Relaxed structures from a DFT study of Si on Hf's site in a stack of monoclinic HfO2(001) between Ti3AlC(001) electrodes

They can include metastable forms and reference structures, such as a clean host or a free molecule. Learned potentials proposed many of the starting structures, and made any amorphous part.

A periodic cell (Al24C16Hf59O120SiTi56, net moment 0.8 μB), relaxed in r2SCAN:
276
Lattice="11.465 0 0 0.1213 11.555 0 -0.1703 -0.0264 27.0617" pbc="T T T"
Al 5.205 0.091 0.027
Ti 5.565 3.171 0.011
Ti 2.542 6.12 0.045
Al 8.322 8.896 0.019
Al 10.95 0.091 0.08
Al 8.236 3.138 0.215
Al 5.367 5.845 0.228
Al 2.476 8.876 0.164
Ti 3.863 1.615 1.895
Ti 1.034 1.658 1.87
Ti 1.028 4.505 1.886
Ti 9.677 7.357 1.925
Ti 6.792 10.296 1.852
C 2.398 0.179 2.029
C 8.141 0.168 2.045
Ti 6.701 1.596 2.022
Ti 1.026 7.361 2.044
Ti 6.849 7.442 1.999
C 5.363 8.827 2.003
C 11.104 8.831 2.018
Ti 9.639 10.243 1.999
Ti 3.958 10.289 2.022
Ti 9.619 1.588 2.06
C 5.31 3.057 2.119
C 11.045 3.055 2.057
Ti 3.847 4.451 2.056
Ti 9.661 4.527 2.11
C 2.473 5.942 2.112
C 8.213 5.944 2.06
Ti 3.942 7.364 2.139
Ti 1.051 10.309 2.08
Ti 6.751 4.52 2.238
Ti 8.031 0.127 4.125
Al 11.003 0.196 4.117
Ti 2.461 0.28 4.143
Al 8.219 8.848 4.109
Ti 11.03 8.77 4.129
Al 2.492 8.853 4.136
Ti 5.436 8.943 4.117
Al 5.253 0.18 4.159
Ti 5.221 2.956 4.219
Al 8.174 3.04 4.176
Al 2.435 3.057 4.151
Ti 11.134 3.111 4.157
Ti 2.382 5.866 4.185
Al 11.074 5.95 4.167
Al 5.321 5.959 4.184
Ti 8.274 6.033 4.165
Ti 1.035 10.33 6.117
C 8.126 0.184 6.209
Ti 9.608 1.6 6.181
Ti 6.727 4.519 6.205
Ti 3.907 7.42 6.177
Ti 6.833 7.474 6.249
C 5.348 8.862 6.2
C 11.078 8.859 6.249
Ti 9.592 10.226 6.159
C 2.387 0.189 6.275
Ti 1.054 1.698 6.3
C 5.3 3.058 6.337
C 11.039 3.081 6.263
Ti 3.804 4.456 6.291
Ti 9.622 4.527 6.278
C 2.462 5.975 6.287
C 8.18 5.966 6.257
Ti 1.017 7.403 6.316
Ti 3.949 10.33 6.284
Ti 6.697 1.601 6.404
Ti 0.991 4.552 6.418
Ti 9.654 7.391 6.354
Ti 6.758 10.33 6.388
Ti 3.861 1.596 6.5
Al 10.902 0.098 8.08
Al 8.27 3.087 8.11
Al 5.301 5.963 8.075
Al 2.468 8.995 8.109
Al 10.999 5.938 8.239
Ti 8.204 0.168 8.341
Al 2.418 3.187 8.346
Ti 5.333 8.657 8.284
Al 5.191 0.088 8.412
Ti 2.135 0.161 8.41
Ti 10.943 2.739 8.391
Ti 5.215 3.352 8.431
Ti 8.052 5.839 8.372
Ti 2.563 6.254 8.422
Al 8.3 8.923 8.355
Ti 11.152 8.995 8.389
O 9.385 3.127 9.701
O 3.51 3.29 9.918
O 10.47 5.842 9.987
O 5.723 8.239 10.143
O 7.997 0.842 10.207
O 5.148 11.449 10.315
O 1.951 0.84 10.359
O 7.451 4.713 10.353
O 2.532 6.751 10.442
O 11.221 8.805 10.367
Si 0.447 1.36 10.907
Hf 10.893 4.078 10.948
Hf 6.433 6.41 10.878
Hf 3.959 1.547 10.973
Hf 1.826 8.591 10.96
Hf 9.067 10.907 11.035
Hf 7.829 2.801 11.139
Hf 3.183 4.97 11.225
Hf 10.184 7.347 11.341
Hf 5.541 9.763 11.402
O 10.697 0.279 11.484
O 5.805 2.421 11.476
O 8.177 7.138 11.631
O 1.223 4.62 11.672
O 3.589 9.36 11.668
O 5.105 5.351 12.071
O 7.514 10.012 12.155
O 9.679 3.067 12.274
O 0.587 7.502 12.357
O 3.536 3.198 12.513
O 3.189 0.699 12.6
O 10.41 5.534 12.579
O 5.916 7.797 12.636
O 1.388 9.94 12.61
O 8.367 0.797 12.663
O 0.68 1.744 12.658
O 9.773 8.673 12.933
O 7.416 3.806 13.003
O 2.889 6.023 13.118
O 5.291 10.591 13.277
Hf 5.438 3.452 13.393
Hf 10.19 1.206 13.48
Hf 0.894 5.738 13.529
Hf 7.778 8.133 13.484
Hf 3.179 10.387 13.539
Hf 2.338 2.124 13.908
Hf 9.132 4.478 13.896
Hf 4.595 6.78 13.9
Hf 0.095 9.076 13.91
Hf 7.042 11.447 13.924
O 5.905 1.654 14.223
O 1.359 3.925 14.306
O 8.274 6.331 14.277
O 3.648 8.532 14.308
O 10.692 10.957 14.274
O 10.077 2.799 14.84
O 5.508 5.074 14.803
O 0.962 7.372 14.931
O 7.884 9.733 14.86
O 3.165 0.427 15.039
O 3.959 3.016 15.127
O 8.562 0.73 15.208
O 10.867 5.329 15.174
O 6.322 7.678 15.196
O 1.73 9.945 15.217
O 1.097 1.757 15.607
O 8.118 4.184 15.704
O 10.429 8.766 15.701
O 3.625 6.485 15.799
O 6.035 11.173 15.822
Hf 4.857 1.34 16.12
Hf 0.304 3.641 16.098
Hf 7.201 5.998 16.117
Hf 9.555 10.601 16.115
Hf 2.652 8.268 16.152
Hf 8.597 2.368 16.521
Hf 4.035 4.645 16.522
Hf 6.379 9.312 16.548
Hf 1.7 0.029 16.575
Hf 10.941 6.98 16.55
O 6.587 2.119 16.889
O 2.029 4.357 16.903
O 4.37 9.061 16.906
O 8.929 6.648 16.963
O 11.272 11.249 16.957
O 10.476 2.648 17.464
O 5.923 4.972 17.49
O 1.367 7.261 17.532
O 8.279 9.594 17.512
O 3.606 0.337 17.569
O 8.883 0.507 17.788
O 4.311 2.791 17.755
O 11.233 5.121 17.797
O 6.667 7.433 17.802
O 2.113 9.73 17.851
O 8.219 3.446 18.347
O 1.316 1.111 18.353
O 3.67 5.636 18.414
O 10.566 8.056 18.363
O 6.01 10.275 18.428
Hf 10.77 0.786 18.738
Hf 6.213 3.109 18.717
Hf 1.659 5.396 18.754
Hf 8.554 7.735 18.774
Hf 4.006 10.032 18.788
Hf 3.061 1.77 19.174
Hf 9.933 4.138 19.152
Hf 5.392 6.421 19.176
Hf 0.821 8.711 19.199
Hf 7.741 11.04 19.171
O 6.68 1.298 19.526
O 2.068 3.546 19.52
O 4.39 8.182 19.537
O 11.419 10.554 19.627
O 9.105 5.99 19.679
O 10.811 2.458 20.042
O 1.709 7.034 20.132
O 3.942 0.097 20.156
O 6.318 4.737 20.154
O 8.628 9.365 20.156
O 4.735 2.7 20.341
O 9.303 0.366 20.376
O 0.183 4.984 20.448
O 7.063 7.316 20.41
O 2.509 9.601 20.547
O 8.832 3.816 20.95
O 4.395 6.13 21.048
O 11.185 8.38 21.014
O 6.694 10.774 21.011
O 1.981 1.432 21.052
Hf 5.578 0.976 21.333
Hf 1.049 3.267 21.337
Hf 7.956 5.623 21.438
Hf 3.445 7.906 21.43
Hf 10.331 10.25 21.405
Hf 9.269 2.014 21.717
Hf 4.89 4.289 21.788
Hf 0.265 6.605 21.82
Hf 7.141 8.963 21.826
Hf 2.501 11.19 21.919
O 2.843 3.891 22.14
O 7.315 1.617 22.23
O 5.124 8.712 22.208
O 0.543 10.862 22.395
O 11.156 2.28 22.532
O 9.753 5.933 22.523
O 2.134 6.847 22.671
O 4.267 0.02 22.779
O 6.704 4.619 22.836
O 9.095 9.206 22.776
O 5.072 2.426 22.89
O 9.591 0.208 22.954
O 7.45 7.175 22.962
O 0.587 4.71 23.118
O 2.872 9.334 23.299
O 8.88 3.126 23.58
O 11.343 7.732 23.615
O 4.45 5.3 23.657
O 6.808 10.059 23.675
O 1.961 0.716 23.856
Hf 2.514 4.869 23.934
Hf -0.045 0.819 23.972
Hf 6.988 2.54 24.09
Hf 9.326 7.359 24.072
Hf 4.822 9.805 24.107
Hf 3.788 1.596 24.313
Hf 10.369 4.238 24.251
Hf 6.122 6.206 24.424
Hf 8.661 10.665 24.387
Hf 1.625 8.146 24.489
O 5.309 7.992 24.878
O 7.612 0.806 24.965
O 2.649 3.202 25.041
O 11.159 2.557 25.08
O 8.104 6.058 25.067
O 2.227 6.391 25.176
O 5.346 2.429 25.307
O 10.59 11.228 25.337
O 9.064 8.862 25.436
O 4.32 11.481 25.405
Al 10.824 5.848 26.917
Ti 5.118 8.54 26.917
Ti 7.861 0.402 26.999
Ti 10.84 3.041 26.969
Al 2.368 3.07 26.971
Ti 7.899 5.74 26.998
Ti 10.96 8.791 26.966
Ti 2.448 11.517 26.99

A periodic cell (Al24C16Hf59O120SiTi56, net moment 1.6 μB), relaxed in r2SCAN:
276
Lattice="11.465 0 0 0.1213 11.555 0 -0.1703 -0.0264 27.0617" pbc="T T T"
Al 5.221 0.041 0.029
Ti 5.584 3.13 0.008
Ti 2.554 6.087 0.038
Al 8.338 8.853 0.016
Al 10.963 0.043 0.063
Al 8.246 3.097 0.23
Al 5.392 5.804 0.215
Al 2.499 8.828 0.181
Ti 1.029 1.592 1.84
Ti 6.826 10.226 1.842
Ti 3.853 1.587 1.874
Ti 1.065 4.436 1.871
Ti 9.675 7.328 1.926
C 2.414 0.132 2.015
C 8.157 0.117 2.039
Ti 6.695 1.526 2.024
C 11.059 3.008 2.03
Ti 3.876 4.417 2.033
Ti 6.856 7.38 1.991
C 5.381 8.777 2.003
C 11.123 8.784 2.012
Ti 9.669 10.206 1.985
Ti 3.99 10.254 2.029
Ti 9.62 1.551 2.065
C 5.325 3.009 2.098
Ti 9.691 4.497 2.12
C 2.491 5.894 2.102
C 8.231 5.897 2.075
Ti 1.026 7.293 2.051
Ti 3.954 7.321 2.142
Ti 1.083 10.247 2.083
Ti 6.778 4.463 2.235
Ti 8.044 0.025 4.117
Al 5.271 0.111 4.132
Al 11.025 0.138 4.097
Ti 2.479 0.24 4.135
Al 2.448 3.002 4.136
Al 8.185 2.989 4.147
Ti 11.175 3.058 4.116
Ti 11.032 8.713 4.113
Al 2.522 8.791 4.129
Al 8.239 8.78 4.118
Ti 5.479 8.87 4.118
Ti 5.203 2.897 4.182
Ti 2.415 5.786 4.172
Al 5.352 5.901 4.178
Al 11.093 5.899 4.161
Ti 8.284 5.999 4.201
Ti 9.583 1.558 6.093
Ti 1.078 10.251 6.088
C 8.145 0.108 6.21
C 11.039 3.011 6.187
Ti 6.777 4.426 6.177
Ti 9.677 4.508 6.243
Ti 3.94 7.345 6.165
C 5.375 8.793 6.199
C 11.104 8.794 6.212
Ti 9.626 10.17 6.159
C 2.404 0.123 6.268
Ti 6.636 1.448 6.302
Ti 1.04 1.618 6.306
C 5.316 2.987 6.254
Ti 3.862 4.418 6.296
C 2.483 5.902 6.261
C 8.2 5.903 6.35
Ti 1.023 7.318 6.27
Ti 6.837 7.38 6.312
Ti 4.022 10.311 6.262
Ti 1.041 4.452 6.431
Ti 9.636 7.371 6.402
Ti 6.846 10.193 6.429
Ti 3.83 1.575 6.504
Al 10.914 0.076 7.987
Al 8.199 2.936 8.035
Al 2.529 8.897 8.026
Al 5.346 5.84 8.155
Al 11.063 5.931 8.22
Ti 8.212 0.214 8.342
Ti 10.963 2.788 8.291
Al 2.466 3.124 8.343
Ti 5.441 3.151 8.31
Ti 5.325 8.597 8.293
Ti 11.233 8.982 8.335
Ti 2.155 0.017 8.411
Al 5.204 0.051 8.402
Ti 2.59 6.193 8.36
Ti 8.176 5.529 8.503
Al 8.399 8.928 8.49
O 0.077 2.706 10.045
O 10.5 5.963 9.987
O 3.132 3.264 10.059
O 8.016 0.861 10.207
O 5.736 8.258 10.165
O 11.42 8.81 10.296
O 5.09 11.48 10.333
O 2.527 6.655 10.401
O 1.828 0.487 10.459
O 7.663 4.822 10.535
Hf 1.922 8.493 10.804
Hf 6.453 6.417 10.9
Hf 3.877 1.581 10.953
Hf 10.908 4.244 10.995
Hf 8.994 10.827 11.025
Hf 7.731 2.789 11.068
Hf 3.199 4.954 11.3
Hf 10.157 7.549 11.27
O 5.728 2.505 11.367
Hf 5.47 9.776 11.392
O 10.642 0.146 11.537
O 8.158 7.245 11.648
Si 0.809 0.281 11.715
O 3.504 9.386 11.738
O 1.198 4.737 11.75
O 5.122 5.376 12.125
O 9.65 3.109 12.166
O 7.408 10.062 12.172
O 0.626 7.7 12.421
O 1.29 10.391 12.513
O 3.134 0.762 12.615
O 8.248 0.868 12.647
O 3.537 3.242 12.587
O 10.386 5.674 12.628
O 5.877 7.84 12.655
O 0.678 1.473 12.889
O 9.751 8.824 12.898
O 7.391 3.79 13.025
O 2.882 6.074 13.152
O 5.234 10.632 13.3
Hf 5.434 3.518 13.437
Hf 10.024 1.272 13.488
Hf 7.749 8.192 13.472
Hf 0.857 5.844 13.555
Hf 3.215 10.451 13.599
Hf 9.091 4.554 13.856
Hf 4.585 6.827 13.931
Hf 0.049 9.175 13.933
Hf 6.992 11.491 13.925
Hf 2.35 2.202 13.999
O 5.839 1.686 14.214
O 1.302 3.963 14.288
O 8.226 6.383 14.27
O 3.606 8.577 14.316
O 10.635 11.035 14.295
O 10.056 2.87 14.804
O 5.49 5.115 14.838
O 7.859 9.794 14.862
O 0.94 7.46 14.967
O 3.17 0.47 15.065
O 8.536 0.809 15.185
O 3.948 3.07 15.18
O 10.856 5.404 15.186
O 6.296 7.731 15.208
O 1.705 10.013 15.167
O 1.159 1.861 15.721
O 8.12 4.255 15.701
O 10.397 8.823 15.656
O 3.624 6.55 15.837
O 6.024 11.227 15.841
Hf 0.282 3.715 16.113
Hf 7.187 6.055 16.131
Hf 9.519 10.67 16.117
Hf 4.85 1.389 16.159
Hf 2.625 8.316 16.168
Hf 8.581 2.445 16.523
Hf 1.683 0.081 16.606
Hf 4.024 4.703 16.564
Hf 10.927 7.035 16.562
Hf 6.364 9.358 16.562
O 6.577 2.186 16.883
O 2.01 4.442 16.896
O 4.349 9.127 16.898
O 11.256 11.296 16.949
O 8.914 6.712 16.956
O 10.462 2.698 17.454
O 5.919 5.025 17.511
O 8.266 9.641 17.514
O 3.595 0.385 17.59
O 1.355 7.305 17.55
O 8.861 0.555 17.772
O 4.304 2.838 17.781
O 11.213 5.175 17.8
O 6.654 7.485 17.81
O 2.092 9.773 17.836
O 8.207 3.492 18.348
O 1.302 1.111 18.395
O 3.659 5.662 18.447
O 10.55 8.114 18.354
O 5.994 10.308 18.441
Hf 10.748 0.82 18.744
Hf 6.203 3.151 18.739
Hf 1.643 5.435 18.771
Hf 8.541 7.777 18.784
Hf 3.991 10.066 18.799
Hf 3.05 1.804 19.2
Hf 9.923 4.179 19.163
Hf 5.388 6.46 19.198
Hf 0.809 8.748 19.213
Hf 7.728 11.078 19.179
O 6.663 1.332 19.523
O 2.039 3.57 19.508
O 4.371 8.214 19.535
O 11.394 10.584 19.619
O 9.093 6.029 19.676
O 10.798 2.49 20.034
O 1.7 7.065 20.141
O 3.933 0.12 20.17
O 6.309 4.765 20.164
O 8.615 9.397 20.157
O 9.287 0.4 20.368
O 4.724 2.727 20.353
O 0.17 5.016 20.448
O 7.052 7.345 20.416
O 2.492 9.63 20.539
O 8.824 3.847 20.949
O 11.174 8.407 21.011
O 6.691 10.805 21.017
O 1.99 1.469 21.072
O 4.4 6.168 21.064
Hf 5.566 1.002 21.349
Hf 1.033 3.295 21.343
Hf 7.948 5.653 21.448
Hf 3.43 7.934 21.442
Hf 10.317 10.28 21.409
Hf 9.259 2.043 21.724
Hf 4.881 4.316 21.802
Hf 0.257 6.633 21.83
Hf 7.132 8.99 21.839
Hf 2.495 11.214 21.93
O 2.828 3.94 22.117
O 7.305 1.643 22.228
O 5.117 8.736 22.204
O 0.536 10.887 22.38
O 11.155 2.28 22.514
O 9.751 5.954 22.513
O 2.128 6.86 22.673
O 4.268 0.032 22.79
O 6.702 4.64 22.834
O 9.092 9.223 22.772
O 9.58 0.227 22.946
O 5.055 2.449 22.899
O 7.448 7.192 22.971
O 0.569 4.721 23.123
O 2.867 9.341 23.292
O 8.875 3.142 23.576
O 11.341 7.754 23.614
O 4.447 5.303 23.668
O 6.803 10.067 23.68
O 1.955 0.711 23.857
Hf 2.504 4.871 23.934
Hf -0.05 0.839 23.974
Hf 6.988 2.542 24.103
Hf 9.329 7.366 24.075
Hf 4.819 9.795 24.118
Hf 3.785 1.584 24.329
Hf 10.34 4.282 24.268
Hf 6.135 6.187 24.434
Hf 8.666 10.67 24.388
Hf 1.627 8.15 24.503
O 5.321 7.982 24.874
O 7.621 0.809 24.961
O 2.648 3.196 25.022
O 8.143 6.004 25.042
O 11.145 2.582 25.058
O 2.233 6.391 25.172
O 5.354 2.382 25.313
O 10.589 11.221 25.314
O 9.054 8.857 25.43
O 4.297 11.454 25.416
Al 10.845 5.819 26.937
Ti 5.126 8.502 26.915
Ti 7.868 0.375 26.999
Al 2.374 3.035 26.952
Ti 10.836 3.019 26.955
Ti 7.936 5.689 26.989
Ti 10.988 8.733 26.97
Ti 2.474 11.456 26.968

A periodic cell (Al24C16Hf59O120SiTi56, net moment 0.2 μB), relaxed in r2SCAN:
276
Lattice="11.465 0 0 0.1213 11.555 0 -0.1703 -0.0264 27.0617" pbc="T T T"
Al 5.164 0.064 0.033
Ti 5.527 3.145 0.014
Al 8.288 8.872 0.014
Al 10.907 0.061 0.077
Ti 2.484 6.097 0.051
Al 8.194 3.119 0.234
Al 5.325 5.821 0.221
Al 2.432 8.846 0.177
Ti 6.77 10.237 1.847
Ti 0.961 1.606 1.869
Ti 3.787 1.613 1.883
Ti 1.009 4.445 1.893
Ti 9.599 7.356 1.937
C 8.094 0.136 2.043
C 2.351 0.15 2.032
Ti 6.624 1.539 2.026
Ti 6.777 7.39 2.007
C 5.315 8.797 2.01
C 11.057 8.801 2.029
Ti 9.614 10.233 2
Ti 3.935 10.282 2.029
Ti 9.547 1.581 2.076
C 5.261 3.029 2.112
C 10.996 3.025 2.063
Ti 3.818 4.446 2.056
Ti 9.637 4.525 2.124
C 2.424 5.913 2.125
C 8.166 5.917 2.088
Ti 0.946 7.299 2.052
Ti 3.871 7.356 2.141
Ti 1.027 10.255 2.088
Ti 6.72 4.474 2.244
Al 5.199 0.136 4.148
Ti 7.978 0.065 4.121
Al 10.957 0.158 4.105
Ti 2.409 0.256 4.144
Ti 10.974 8.731 4.137
Al 2.444 8.815 4.145
Al 8.166 8.809 4.132
Ti 5.387 8.893 4.126
Ti 5.144 2.927 4.205
Al 2.379 3.032 4.161
Al 8.123 3.013 4.166
Ti 11.096 3.094 4.16
Ti 2.323 5.825 4.201
Al 5.266 5.93 4.187
Al 11.016 5.923 4.186
Ti 8.21 6.009 4.206
Ti 9.519 1.583 6.121
Ti 1.01 10.266 6.123
C 8.065 0.138 6.212
Ti 6.698 4.448 6.193
Ti 3.814 7.397 6.213
C 5.286 8.817 6.207
Ti 9.592 10.245 6.167
C 2.334 0.148 6.276
Ti 6.564 1.478 6.314
Ti 0.923 1.591 6.267
C 5.248 3.009 6.308
C 10.971 3.044 6.257
Ti 3.821 4.479 6.287
Ti 9.596 4.531 6.28
C 2.391 5.92 6.297
C 8.117 5.93 6.335
Ti 0.923 7.335 6.326
Ti 6.706 7.365 6.301
C 11.022 8.825 6.253
Ti 3.949 10.345 6.292
Ti 9.521 7.426 6.388
Ti 6.775 10.21 6.39
Ti 3.723 1.637 6.486
Ti 0.975 4.445 6.516
Al 8.154 2.933 8.044
Al 10.851 0.11 8.093
Al 2.433 8.947 8.101
Al 5.222 5.896 8.188
Al 10.903 6.031 8.208
Ti 8.169 0.203 8.34
Ti 5.266 8.642 8.297
Ti 2.095 0.123 8.409
Al 5.164 0.091 8.382
Ti 10.996 2.79 8.362
Al 2.459 3.102 8.396
Ti 5.271 3.238 8.381
Ti 2.422 6.168 8.402
Al 8.276 8.952 8.408
Ti 11.11 9.014 8.397
Ti 8.034 5.542 8.469
O 1.053 4.277 8.819
O 3.46 3.328 9.951
O 10.637 5.914 9.995
O 5.799 8.292 10.133
O 8.017 0.851 10.234
O 1.95 0.862 10.345
O 5.144 11.495 10.303
O 2.523 6.728 10.438
O 11.262 8.84 10.38
O 7.656 4.866 10.463
Si 0.443 1.391 10.878
Hf 11.083 4.165 10.91
Hf 6.475 6.466 10.896
Hf 3.956 1.584 10.968
Hf 7.81 2.846 11.023
Hf 1.872 8.596 10.96
Hf 9.1 10.915 11.029
Hf 3.298 5.023 11.259
O 5.826 2.492 11.414
Hf 10.235 7.391 11.353
Hf 5.577 9.816 11.385
O 10.732 0.299 11.467
O 8.229 7.254 11.605
O 1.338 4.632 11.727
O 3.634 9.366 11.665
O 9.695 3.125 12.052
O 5.188 5.394 12.114
O 7.542 10.047 12.162
O 0.632 7.537 12.378
O 3.6 3.232 12.528
O 3.194 0.733 12.589
O 0.698 1.819 12.612
O 10.487 5.551 12.563
O 5.958 7.839 12.634
O 1.436 9.968 12.603
O 8.419 0.8 12.672
O 9.824 8.725 12.94
O 7.453 3.807 12.977
O 2.955 6.072 13.127
O 5.321 10.642 13.257
Hf 10.234 1.231 13.44
Hf 5.492 3.482 13.406
Hf 0.95 5.779 13.549
Hf 7.826 8.177 13.477
Hf 3.22 10.415 13.535
Hf 9.153 4.503 13.815
Hf 2.368 2.161 13.903
Hf 4.656 6.824 13.923
Hf 0.144 9.118 13.916
Hf 7.085 11.476 13.918
O 5.939 1.679 14.211
O 8.306 6.351 14.239
O 1.418 3.964 14.318
O 3.698 8.572 14.32
O 10.742 11.008 14.274
O 10.11 2.847 14.746
O 5.547 5.094 14.815
O 1.011 7.412 14.94
O 7.921 9.765 14.86
O 3.195 0.461 15.028
O 3.991 3.038 15.132
O 8.591 0.76 15.213
O 10.915 5.369 15.165
O 6.368 7.7 15.195
O 1.77 9.977 15.215
O 1.113 1.782 15.582
O 8.164 4.211 15.663
O 10.466 8.799 15.698
O 3.664 6.515 15.808
O 6.061 11.194 15.814
Hf 4.884 1.36 16.117
Hf 0.329 3.676 16.083
Hf 7.243 6.011 16.106
Hf 9.584 10.635 16.115
Hf 2.685 8.298 16.159
Hf 8.617 2.404 16.495
Hf 4.064 4.668 16.526
Hf 10.974 7.01 16.547
Hf 6.412 9.338 16.549
Hf 1.726 0.062 16.566
O 6.614 2.147 16.878
O 2.053 4.377 16.903
O 4.406 9.083 16.91
O 8.961 6.673 16.951
O 11.304 11.269 16.956
O 10.494 2.671 17.425
O 5.956 4.996 17.485
O 1.397 7.284 17.535
O 8.31 9.619 17.509
O 3.63 0.361 17.561
O 8.912 0.53 17.787
O 4.341 2.813 17.756
O 11.258 5.144 17.792
O 6.698 7.454 17.8
O 2.141 9.754 17.848
O 1.338 1.143 18.338
O 8.242 3.475 18.327
O 3.696 5.65 18.417
O 10.592 8.076 18.363
O 6.038 10.299 18.426
Hf 10.794 0.805 18.732
Hf 6.24 3.129 18.715
Hf 1.682 5.415 18.755
Hf 8.579 7.754 18.772
Hf 4.033 10.05 18.787
Hf 9.952 4.162 19.142
Hf 3.084 1.792 19.17
Hf 5.418 6.441 19.174
Hf 0.846 8.732 19.2
Hf 7.768 11.063 19.17
O 6.706 1.32 19.525
O 2.09 3.565 19.52
O 4.41 8.2 19.536
O 11.439 10.575 19.625
O 9.124 6.008 19.675
O 10.83 2.48 20.023
O 3.962 0.116 20.148
O 1.73 7.051 20.133
O 6.336 4.752 20.15
O 8.648 9.381 20.154
O 4.755 2.715 20.339
O 9.323 0.384 20.375
O 0.201 5.002 20.446
O 7.084 7.33 20.41
O 2.527 9.616 20.543
O 8.846 3.829 20.939
O 1.992 1.443 21.042
O 4.415 6.145 21.048
O 11.205 8.395 21.013
O 6.715 10.79 21.01
Hf 5.592 0.99 21.331
Hf 1.06 3.28 21.331
Hf 7.968 5.634 21.436
Hf 3.457 7.917 21.429
Hf 10.343 10.263 21.405
Hf 9.276 2.029 21.715
Hf 4.9 4.301 21.787
Hf 0.275 6.618 21.822
Hf 7.157 8.976 21.826
Hf 2.508 11.203 21.914
O 2.852 3.9 22.135
O 7.326 1.631 22.231
O 5.139 8.723 22.202
O 0.553 10.872 22.392
O 11.165 2.288 22.523
O 9.763 5.94 22.522
O 2.145 6.855 22.671
O 4.276 0.026 22.771
O 6.711 4.632 22.831
O 9.109 9.214 22.778
O 5.079 2.433 22.889
O 9.596 0.219 22.953
O 7.459 7.183 22.963
O 0.596 4.715 23.116
O 2.882 9.337 23.293
O 8.885 3.14 23.577
O 11.35 7.737 23.622
O 4.455 5.302 23.657
O 6.82 10.058 23.676
O 1.966 0.721 23.846
Hf 2.522 4.865 23.936
Hf -0.041 0.827 23.969
Hf 6.994 2.544 24.095
Hf 9.328 7.357 24.078
Hf 4.833 9.807 24.099
Hf 10.379 4.245 24.249
Hf 3.794 1.591 24.313
Hf 6.123 6.213 24.423
Hf 8.674 10.669 24.391
Hf 1.636 8.145 24.486
O 5.296 7.994 24.879
O 7.612 0.806 24.963
O 2.642 3.194 25.037
O 11.15 2.556 25.083
O 8.091 6.075 25.085
O 2.211 6.381 25.177
O 5.346 2.426 25.303
O 10.604 11.216 25.323
O 9.061 8.858 25.443
O 4.328 11.469 25.392
Al 10.785 5.822 26.939
Ti 5.073 8.52 26.922
Ti 7.815 0.386 27.002
Al 2.326 3.047 26.963
Ti 10.793 3.02 26.974
Ti 7.864 5.719 27.009
Ti 10.921 8.749 26.978
Ti 2.399 11.485 26.997
